Relaxed structures: P4/nmm CuMnAs(001) on F-43m LiAlSi(100)

5 cells of CuMnAs(001) on 4 of LiAlSi(100), with [2-10] along [01-1]; the film is strained by −1.1% and −1.1% in the plane and +1.2% along its normal. The learned potential PET-MAD placed the film on the substrate, for up to three pairs of terminations. DFT then relaxed up to 6 Å on each side of the interface, with the rest of the substrate held and the rest of the film rigid, and the same atoms of each slab alone.

The interface (32 Al, 20 As, 20 Cu, 32 Li, 20 Mn and 32 Si atoms), relaxed in r2SCAN+rVV10:
156
Lattice="0 8.3562 0 -8.3562 0 0 0 0 48" pbc="T T F"
Li -6.251 0.155 6.667
Li -2.073 4.333 6.667
Al -2.091 0.979 6.871
Al -6.269 5.157 6.871
Si -8.33 2.069 7.303
Si -4.199 2.072 7.308
Si -4.152 6.247 7.303
Si -0.021 6.25 7.308
Li -6.264 2.113 8.77
Li -2.086 6.292 8.77
Al -8.353 0.024 8.857
Al -4.18 0.019 8.856
Al -4.175 4.202 8.857
Al -0.002 4.197 8.856
Li -2.09 2.194 9.062
Li -6.268 6.372 9.062
Si -6.267 0.044 10.396
Si -6.268 4.144 10.379
Si -2.089 4.223 10.396
Si -2.089 8.322 10.379
Li -4.178 0 11.84
Li 0 0 11.84
Al -6.267 2.089 11.84
Al -2.089 2.089 11.84
Li -4.178 4.178 11.84
Li 0 4.178 11.84
Al -6.267 6.267 11.84
Al -2.089 6.267 11.84
Si -4.178 2.089 13.317
Si 0 2.089 13.317
Si -4.178 6.267 13.317
Si 0 6.267 13.317
Al -4.178 0 14.794
Al 0 0 14.794
Li -6.267 2.089 14.794
Li -2.089 2.089 14.794
Al -4.178 4.178 14.794
Al 0 4.178 14.794
Li -6.267 6.267 14.794
Li -2.089 6.267 14.794
Si -6.267 0 16.271
Si -2.089 0 16.271
Si -6.267 4.178 16.271
Si -2.089 4.178 16.271
Li -4.178 0 17.749
Li 0 0 17.749
Al -6.267 2.089 17.749
Al -2.089 2.089 17.749
Li -4.178 4.178 17.749
Li 0 4.178 17.749
Al -6.267 6.267 17.749
Al -2.089 6.267 17.749
Si -4.178 2.089 19.226
Si 0 2.089 19.226
Si -4.178 6.267 19.226
Si 0 6.267 19.226
Al -4.178 0 20.703
Al 0 0 20.703
Li -6.267 2.089 20.703
Li -2.089 2.089 20.703
Al -4.178 4.178 20.703
Al 0 4.178 20.703
Li -6.267 6.267 20.703
Li -2.089 6.267 20.703
Si -6.267 0 22.18
Si -2.089 0 22.18
Si -6.267 4.178 22.18
Si -2.089 4.178 22.18
Li -4.178 0 23.657
Li 0 0 23.657
Al -6.267 2.089 23.657
Al -2.089 2.089 23.657
Li -4.178 4.178 23.657
Li 0 4.178 23.657
Al -6.267 6.267 23.657
Al -2.089 6.267 23.657
Si -0.001 2.085 25.059
Si -4.244 6.274 25.124
Si -4.186 2.101 25.209
Si -8.312 6.3 25.231
Al -7.614 4.15 26.305
Al -3.701 8.333 26.419
Al -4.73 4.217 26.513
Li -2.206 5.846 26.488
Al -0.109 0.08 26.563
Li -6.312 1.795 26.641
Li -1.99 2.763 26.732
Li -6.134 6.556 28.034
Si -1.845 0.585 28.258
Li -0.465 5.927 28.445
Li -4.307 1.629 28.489
Al -8.014 3.197 28.669
Si -2.836 4.632 28.725
Si -7.244 0.51 28.786
Al -3.55 7.222 28.779
Si -5.361 4.03 28.906
Cu -5.393 8.139 30.246
Cu -0.489 1.5 30.284
Cu -6.209 2.25 30.253
Cu -7.076 4.883 30.318
Cu -2.849 0.613 30.419
Cu -1.2 4.025 30.41
Cu -4.55 5.687 30.397
Cu -7.855 7.317 30.426
Cu -3.658 3.194 30.45
Cu -1.968 6.417 30.496
As -4.545 1.473 32
As -7.878 3.153 32.057
As -6.196 6.511 32.069
As -1.169 8.168 32.079
As -2.856 4.826 32.189
Mn -7.037 0.678 32.502
Mn -2.019 2.311 32.506
Mn -5.382 3.995 32.53
Mn -0.322 5.658 32.53
Mn -3.705 7.334 32.51
Mn -4.535 1.492 34.52
Mn -7.885 3.156 34.552
Mn -2.859 4.832 34.627
Mn -6.204 6.504 34.551
Mn -1.193 8.17 34.558
As -7.033 0.657 35.009
As -2.03 2.315 35.012
As -5.376 3.988 35.025
As -0.346 5.669 35.03
As -3.702 7.349 35.022
Cu -2.86 0.654 36.715
Cu -0.353 1.49 36.715
Cu -6.202 2.325 36.715
Cu -3.696 3.161 36.715
Cu -1.189 3.996 36.715
Cu -7.038 4.832 36.715
Cu -4.531 5.668 36.715
Cu -2.024 6.503 36.715
Cu -7.874 7.339 36.715
Cu -5.367 8.175 36.715
As -4.531 1.49 38.389
As -7.874 3.161 38.389
As -2.86 4.832 38.389
As -6.202 6.503 38.389
As -1.189 8.175 38.389
Mn -7.038 0.654 38.869
Mn -2.024 2.325 38.869
Mn -5.367 3.996 38.869
Mn -0.353 5.668 38.869
Mn -3.696 7.339 38.869
Mn -4.531 1.49 40.902
Mn -7.874 3.161 40.902
Mn -2.86 4.832 40.902
Mn -6.202 6.503 40.902
Mn -1.189 8.175 40.902
As -7.038 0.654 41.382
As -2.024 2.325 41.382
As -5.367 3.996 41.382
As -0.353 5.668 41.382
As -3.696 7.339 41.382

The strained slab of P4/nmm CuMnAs(001) alone (20 As, 20 Cu and 20 Mn atoms), relaxed in r2SCAN+rVV10:
60
Lattice="0 8.3562 0 -8.3562 0 0 0 0 25.6" pbc="T T F"
Cu -2.875 0.648 7.413
Cu -0.368 1.484 7.413
Cu -6.217 2.32 7.413
Cu -3.71 3.155 7.413
Cu -1.203 3.991 7.413
Cu -7.053 4.827 7.413
Cu -4.546 5.662 7.413
Cu -2.039 6.498 7.413
Cu -7.888 7.333 7.413
Cu -5.382 8.169 7.413
As -4.546 1.484 8.98
As -7.888 3.155 8.98
As -2.875 4.826 8.98
As -6.217 6.498 8.98
As -1.203 8.169 8.98
Mn -7.053 0.648 9.402
Mn -2.039 2.32 9.402
Mn -5.382 3.991 9.402
Mn -0.368 5.662 9.402
Mn -3.71 7.334 9.402
Mn -4.546 1.484 11.467
Mn -7.889 3.155 11.467
Mn -2.875 4.827 11.467
Mn -6.218 6.498 11.467
Mn -1.204 8.169 11.467
As -7.053 0.648 11.934
As -2.039 2.32 11.934
As -5.382 3.991 11.934
As -0.368 5.662 11.934
As -3.711 7.333 11.934
Cu -2.875 0.648 13.637
Cu -0.368 1.484 13.637
Cu -6.217 2.32 13.637
Cu -3.71 3.155 13.637
Cu -1.204 3.991 13.637
Cu -7.053 4.827 13.637
Cu -4.546 5.662 13.637
Cu -2.039 6.498 13.637
Cu -7.888 7.333 13.637
Cu -5.382 8.169 13.637
As -4.546 1.484 15.312
As -7.888 3.155 15.312
As -2.875 4.827 15.312
As -6.217 6.498 15.312
As -1.204 8.169 15.312
Mn -7.053 0.648 15.792
Mn -2.039 2.32 15.792
Mn -5.382 3.991 15.792
Mn -0.368 5.662 15.792
Mn -3.71 7.333 15.792
Mn -4.546 1.484 17.824
Mn -7.888 3.155 17.824
Mn -2.875 4.827 17.824
Mn -6.217 6.498 17.824
Mn -1.204 8.169 17.824
As -7.053 0.648 18.304
As -2.039 2.32 18.304
As -5.382 3.991 18.304
As -0.368 5.662 18.304
As -3.71 7.333 18.304

The interface (32 Al, 20 As, 20 Cu, 32 Li, 20 Mn and 32 Si atoms), relaxed in r2SCAN+rVV10:
156
Lattice="0 8.3562 0 -8.3562 0 0 0 0 50.4" pbc="T T F"
Si -4.188 2.089 7.387
Si -0.01 6.267 7.387
Li -6.53 2.086 8.681
Li -1.831 2.086 8.664
Li -6.009 6.264 8.664
Li -2.352 6.264 8.681
Al -4.179 0.592 9.225
Al -4.179 3.585 9.22
Al -0.001 4.77 9.225
Al -0.001 7.763 9.22
Si -6.269 -0.001 10.507
Si -2.09 0 10.506
Si -6.268 4.178 10.506
Si -2.091 4.177 10.507
Li -0.001 0.028 12.015
Al -6.266 2.087 11.951
Al -2.091 2.089 11.951
Li -4.179 4.206 12.015
Li -0.001 4.151 12.016
Al -6.269 6.267 11.951
Al -2.088 6.265 11.951
Li -4.179 8.329 12.016
Si -4.178 2.089 13.458
Si 0 2.089 13.458
Si -4.178 6.267 13.458
Si 0 6.267 13.458
Al -4.178 0 14.935
Al 0 0 14.935
Li -6.267 2.089 14.935
Li -2.089 2.089 14.935
Al -4.178 4.178 14.935
Al 0 4.178 14.935
Li -6.267 6.267 14.935
Li -2.089 6.267 14.935
Si -6.267 0 16.412
Si -2.089 0 16.412
Si -6.267 4.178 16.412
Si -2.089 4.178 16.412
Li -4.178 0 17.889
Li 0 0 17.889
Al -6.267 2.089 17.889
Al -2.089 2.089 17.889
Li -4.178 4.178 17.889
Li 0 4.178 17.889
Al -6.267 6.267 17.889
Al -2.089 6.267 17.889
Si -4.178 2.089 19.366
Si 0 2.089 19.366
Si -4.178 6.267 19.366
Si 0 6.267 19.366
Al -4.178 0 20.844
Al 0 0 20.844
Li -6.267 2.089 20.844
Li -2.089 2.089 20.844
Al -4.178 4.178 20.844
Al 0 4.178 20.844
Li -6.267 6.267 20.844
Li -2.089 6.267 20.844
Si -6.267 0 22.321
Si -2.089 0 22.321
Si -6.267 4.178 22.321
Si -2.089 4.178 22.321
Li -4.178 0 23.798
Li 0 0 23.798
Al -6.267 2.089 23.798
Al -2.089 2.089 23.798
Li -4.178 4.178 23.798
Li 0 4.178 23.798
Al -6.267 6.267 23.798
Al -2.089 6.267 23.798
Si -4.178 2.089 25.275
Si 0 2.089 25.275
Si -4.178 6.267 25.275
Si 0 6.267 25.275
Li -6.272 2.074 26.747
Li -2.084 2.104 26.747
Li -6.257 6.262 26.75
Al -0.008 0.016 26.765
Al -8.35 4.162 26.765
Al -4.172 4.197 26.751
Li -2.1 6.273 26.75
Al -4.185 8.338 26.751
Si -2.114 0.016 28.217
Si -6.244 4.163 28.216
Si -2.09 4.202 28.25
Si -6.268 8.333 28.249
Li -4.131 0.019 29.733
Al -6.087 2.033 29.717
Al -2.274 2.146 29.717
Li -4.228 4.159 29.732
Li -8.274 4.382 29.724
Al -6.297 6.263 29.732
Al -2.062 6.271 29.733
Li -0.083 8.152 29.722
Si -0.003 2.088 30.683
Si -4.18 6.266 31.151
Cu -4.182 2.088 31.422
Cu -0.003 6.267 31.446
Cu -6.169 5.209 32.034
Cu -2.192 7.328 32.033
Cu -1.784 1.551 32.143
Cu -6.58 2.63 32.143
Cu -3.193 4.325 32.12
Cu -5.171 8.206 32.119
Cu -7.829 0.324 32.183
Cu -0.536 3.854 32.182
As -3.346 0.509 33.695
As -5.019 3.669 33.695
As -1.579 5.437 33.675
As -6.785 7.097 33.676
As -0.004 2.089 33.902
Mn -4.181 6.267 33.924
Mn -5.831 1.218 34.252
Mn -2.534 2.959 34.253
Mn -7.47 4.622 34.25
Mn -0.895 7.911 34.251
Mn -3.337 0.416 36.196
Mn -5.029 3.761 36.197
Mn -1.677 5.416 36.181
Mn -6.689 7.118 36.181
Mn -0.005 2.089 36.348
As -4.183 6.267 36.586
As -5.842 1.236 36.726
As -2.524 2.941 36.726
As -7.511 4.611 36.726
As -0.855 7.923 36.727
Cu -7.526 0.417 38.393
Cu -1.676 1.253 38.393
Cu -4.183 2.088 38.393
Cu -6.69 2.924 38.393
Cu -0.841 3.76 38.393
Cu -3.347 4.595 38.393
Cu -5.854 5.431 38.393
Cu -0.005 6.267 38.393
Cu -2.512 7.102 38.393
Cu -5.019 7.938 38.393
As -3.347 0.417 40.068
As -0.005 2.088 40.068
As -5.019 3.76 40.068
As -1.676 5.431 40.068
As -6.69 7.102 40.068
Mn -5.854 1.253 40.548
Mn -2.512 2.924 40.548
Mn -7.526 4.595 40.548
Mn -4.183 6.267 40.548
Mn -0.841 7.938 40.548
Mn -3.347 0.417 42.581
Mn -0.005 2.088 42.581
Mn -5.019 3.76 42.581
Mn -1.676 5.431 42.581
Mn -6.69 7.102 42.581
As -5.854 1.253 43.061
As -2.512 2.924 43.061
As -7.526 4.595 43.061
As -4.183 6.267 43.061
As -0.841 7.938 43.061
